Relaxed structures from a DFT study of one Ru atom on free-standing monolayer 1H-WSe2 with two neighbouring empty Se columns

They can include metastable forms and reference structures, such as a clean host or a free molecule. Learned potentials proposed many of the starting structures, and made any amorphous part.

A slab (RuSe50W27), relaxed in r2SCAN+rVV10:
78
Lattice="14.8463 8.5715 0 -14.8463 8.5715 0 0 0 17" pbc="T T F"
Se -2.432 4.208 6.814
Se 0.76 4.163 6.813
Se 4.084 4.215 6.833
Se -5.765 4.293 6.82
Se -10.874 7.136 6.847
Se -4.123 7.142 6.827
Se -0.828 7.124 6.827
Se 2.469 7.092 6.82
Se 5.801 7.119 6.823
Se -7.466 7.155 6.832
Se 9.176 7.173 6.836
Se -9.156 9.985 6.841
Se -5.77 10.02 6.842
Se -2.454 10.03 6.836
Se 0.833 9.999 6.826
Se 4.14 9.983 6.817
Se 7.473 9.998 6.816
Se 10.875 10.037 6.821
Se -7.397 12.857 6.836
Se 2.485 12.893 6.797
Se 5.768 12.861 6.829
Se -2.186 15.878 6.839
Se 2.186 1.278 6.864
Se -4.023 12.925 6.867
Se -0.726 12.956 6.867
W -2.259 2.321 8.482
W 0.524 2.293 8.49
W 3.994 2.309 8.49
W -7.426 5.241 8.486
W -4.107 5.218 8.482
W -0.83 5.189 8.484
W 2.437 5.17 8.482
W 5.767 5.207 8.482
W -12.596 7.944 8.541
W -9.15 8.082 8.492
W -5.786 8.097 8.49
W -2.469 8.102 8.489
W 0.832 8.075 8.481
W 4.132 8.066 8.476
W 7.473 8.095 8.479
W 10.872 8.16 8.48
W 14.067 8.548 8.471
W -7.453 10.946 8.492
W 5.799 10.939 8.48
W -4.096 10.985 8.503
W -0.793 10.977 8.499
W 2.492 10.955 8.477
W 9.132 10.961 8.479
W -5.72 13.837 8.495
W 4.1 13.803 8.5
W -2.349 13.908 8.535
W 0.927 13.89 8.53
Se -2.436 4.206 10.149
Se 4.087 4.223 10.133
Se -5.761 4.288 10.144
Se -4.122 7.134 10.146
Se -0.822 7.121 10.142
Se 2.474 7.094 10.138
Se 5.798 7.123 10.133
Se -7.461 7.15 10.148
Se 9.168 7.188 10.131
Se -9.154 9.987 10.14
Se -5.779 10.013 10.148
Se 0.848 9.985 10.142
Se 4.143 9.977 10.137
Se 7.473 9.997 10.14
Se 10.863 10.043 10.137
Se 5.78 12.845 10.149
Se -7.408 12.861 10.143
Ru 0.376 15.724 10.136
Se 2.206 1.312 10.162
Se 0.763 4.173 10.159
Se -10.845 7.139 10.168
Se 12.593 7.347 10.203
Se -2.452 10.015 10.159
Se -4.056 12.914 10.16
Se -0.739 12.915 10.191
Se 2.483 12.856 10.177

A slab (RuSe50W27), relaxed in r2SCAN+rVV10:
78
Lattice="14.8463 8.5715 0 -14.8463 8.5715 0 0 0 17" pbc="T T F"
Se 0.75 4.141 6.848
Se 4.076 4.202 6.843
Se -5.763 4.274 6.827
Se -2.43 4.26 6.797
Se -10.854 7.129 6.815
Se -7.463 7.145 6.821
Se -4.124 7.148 6.818
Se -0.817 7.119 6.83
Se 2.471 7.081 6.833
Se 5.8 7.117 6.844
Se -9.149 9.981 6.835
Se -5.775 10.017 6.824
Se -2.445 10.025 6.817
Se 0.843 9.985 6.821
Se 4.131 9.982 6.829
Se 7.467 9.984 6.837
Se 5.763 12.845 6.828
Se -7.403 12.861 6.837
Se -4.039 12.912 6.837
Se 2.437 12.913 6.815
Se -0.708 12.951 6.822
Se -2.181 15.862 6.838
Se 9.19 7.177 6.868
Se -12.644 9.806 6.868
Se 10.866 10.017 6.867
W 0.588 2.249 8.545
W -2.346 2.413 8.529
W -7.43 5.236 8.483
W -4.106 5.235 8.477
W -0.836 5.203 8.501
W 2.432 5.16 8.494
W 5.76 5.197 8.493
W -12.591 7.858 8.493
W -9.144 8.077 8.484
W -5.788 8.099 8.478
W -2.466 8.106 8.481
W 0.833 8.073 8.487
W 4.127 8.065 8.492
W 7.474 8.084 8.504
W 10.88 8.135 8.536
W -10.845 10.856 8.493
W -7.447 10.943 8.483
W 5.79 10.934 8.49
W 9.118 10.949 8.5
W -4.093 10.977 8.48
W -0.781 10.98 8.48
W 2.474 10.958 8.484
W -5.716 13.823 8.496
W 4.087 13.81 8.486
W -2.336 13.887 8.48
W 0.888 14.005 8.483
W -0.402 16.458 8.47
Ru -1.035 1.017 10.13
Se 4.079 4.203 10.142
Se -5.767 4.294 10.143
Se -7.458 7.148 10.139
Se 2.47 7.088 10.149
Se 5.79 7.113 10.149
Se -4.127 7.152 10.138
Se -9.139 9.98 10.135
Se -5.771 10.013 10.134
Se -2.445 10.026 10.141
Se 0.84 9.99 10.145
Se 4.125 9.988 10.148
Se -7.405 12.849 10.144
Se -4.03 12.898 10.132
Se -0.71 12.938 10.139
Se 5.764 12.851 10.143
Se 0.768 4.166 10.171
Se -2.465 4.276 10.178
Se -10.844 7.126 10.162
Se -0.825 7.137 10.15
Se 9.165 7.154 10.161
Se -12.602 9.807 10.164
Se 7.455 9.993 10.16
Se 10.825 10.026 10.192
Se 2.432 12.911 10.151
Se -2.177 15.784 10.203

A slab (RuSe50W27), relaxed in r2SCAN+rVV10:
78
Lattice="14.8463 8.5715 0 -14.8463 8.5715 0 0 0 17" pbc="T T F"
Se 0.759 4.2 6.838
Se -5.752 4.28 6.837
Se -2.418 4.292 6.798
Se -10.853 7.127 6.825
Se -0.81 7.141 6.84
Se 2.489 7.098 6.84
Se 5.817 7.118 6.849
Se -7.462 7.15 6.834
Se -4.121 7.16 6.826
Se -5.776 10.021 6.834
Se -2.441 10.029 6.823
Se 0.857 9.988 6.827
Se 4.15 9.986 6.835
Se 7.487 9.986 6.841
Se 5.775 12.848 6.839
Se -7.397 12.861 6.844
Se -4.029 12.91 6.84
Se -0.696 12.932 6.824
Se 2.454 12.904 6.82
Se -2.153 15.845 6.811
Se 4.078 4.197 6.856
Se 9.215 7.181 6.872
Se -12.705 9.798 6.909
Se -9.165 9.981 6.853
Se 10.896 10.027 6.871
W -2.329 2.457 8.528
W -7.42 5.24 8.493
W -4.097 5.25 8.485
W -0.823 5.23 8.513
W 2.443 5.183 8.502
W 5.77 5.2 8.499
W -12.586 7.816 8.512
W -9.147 8.076 8.499
W -5.785 8.105 8.488
W -2.464 8.118 8.49
W 0.847 8.085 8.496
W 4.148 8.073 8.498
W 7.495 8.087 8.507
W 10.922 8.132 8.53
W -10.865 10.851 8.51
W -7.45 10.946 8.492
W 5.809 10.935 8.497
W 9.14 10.949 8.504
W -4.087 10.981 8.487
W -0.772 10.973 8.488
W 2.49 10.955 8.492
W -5.701 13.825 8.499
W 4.094 13.804 8.499
W -2.317 13.879 8.48
W 0.897 13.972 8.493
W -0.381 16.403 8.454
W 0.568 2.366 8.573
Ru -0.968 1.043 10.065
Se 4.086 4.206 10.147
Se -5.753 4.294 10.148
Se -4.124 7.163 10.149
Se -9.148 9.983 10.144
Se -5.77 10.02 10.142
Se -7.394 12.855 10.148
Se -4.017 12.903 10.136
Se -0.705 12.922 10.15
Se 0.788 4.234 10.202
Se -2.456 4.299 10.19
Se -10.836 7.117 10.184
Se 2.49 7.108 10.158
Se 5.811 7.116 10.154
Se -7.453 7.151 10.151
Se -0.817 7.161 10.161
Se 9.198 7.161 10.156
Se -12.642 9.802 10.174
Se -2.442 10.032 10.151
Se 0.854 9.994 10.156
Se 4.146 9.99 10.156
Se 7.479 9.992 10.164
Se 10.859 10.024 10.187
Se 5.778 12.849 10.153
Se 2.446 12.897 10.166
Se -2.132 15.777 10.202

A slab (RuSe50W27), relaxed in r2SCAN+rVV10:
78
Lattice="14.8463 8.5715 0 -14.8463 8.5715 0 0 0 17" pbc="T T F"
Se 12.365 7.229 6.648
Se 10.701 10.082 6.818
Se 0.753 4.075 6.948
Se 4.069 4.207 6.937
Se -5.791 4.322 6.9
Se -2.48 4.275 6.853
Se -10.738 7.101 6.921
Se -0.821 7.094 6.916
Se 2.451 7.058 6.924
Se 5.756 7.103 6.909
Se -7.421 7.16 6.917
Se -4.119 7.165 6.897
Se 9.059 7.162 6.86
Se -9.119 9.981 6.943
Se -5.76 10.029 6.911
Se -2.441 10.021 6.899
Se 0.847 9.98 6.919
Se 4.117 9.959 6.919
Se 7.399 9.999 6.89
Se 5.766 12.85 6.941
Se -7.42 12.852 6.906
Se -4.039 12.913 6.901
Se -0.698 12.948 6.912
Se 2.516 12.861 6.895
Se -12.58 9.818 6.998
W 13.642 8.892 8.038
W -2.504 2.402 8.509
W 9.114 5.272 8.536
W 10.75 8.179 8.45
W 9.05 10.975 8.544
W -2.349 13.965 8.507
W 0.558 2.186 8.621
W 2.419 5.144 8.596
W -0.852 5.156 8.572
W 5.756 5.2 8.575
W -7.419 5.254 8.583
W -4.124 5.257 8.563
W 4.11 8.043 8.579
W -9.063 8.074 8.603
W -5.756 8.115 8.574
W -2.466 8.098 8.563
W 0.822 8.056 8.575
W 7.429 8.088 8.553
W -10.798 10.883 8.605
W 2.491 10.927 8.591
W 5.77 10.921 8.583
W -7.425 10.956 8.574
W -4.082 10.993 8.557
W -0.793 10.973 8.565
W 4.117 13.79 8.621
W -12.275 7.948 8.693
W 0.985 13.754 8.654
Ru 0.345 15.974 9.19
Se 12.66 7.456 10.019
Se 4.092 4.229 10.245
Se -5.766 4.296 10.226
Se -0.834 7.095 10.224
Se 2.45 7.075 10.243
Se 5.786 7.111 10.229
Se -4.109 7.156 10.235
Se 9.154 7.185 10.177
Se 4.128 9.946 10.249
Se -9.086 9.999 10.245
Se -5.743 10.041 10.227
Se -2.449 10.021 10.222
Se 0.825 9.974 10.235
Se 7.437 9.984 10.23
Se 10.745 10.03 10.187
Se -7.385 12.874 10.217
Se -0.77 12.918 10.223
Se -4.014 12.964 10.169
Se 0.732 4.133 10.256
Se -2.485 4.248 10.251
Se -7.389 7.155 10.257
Se -12.508 9.879 10.279
Se 2.516 12.825 10.344
Se 5.8 12.827 10.252
Se -10.674 7.097 10.352
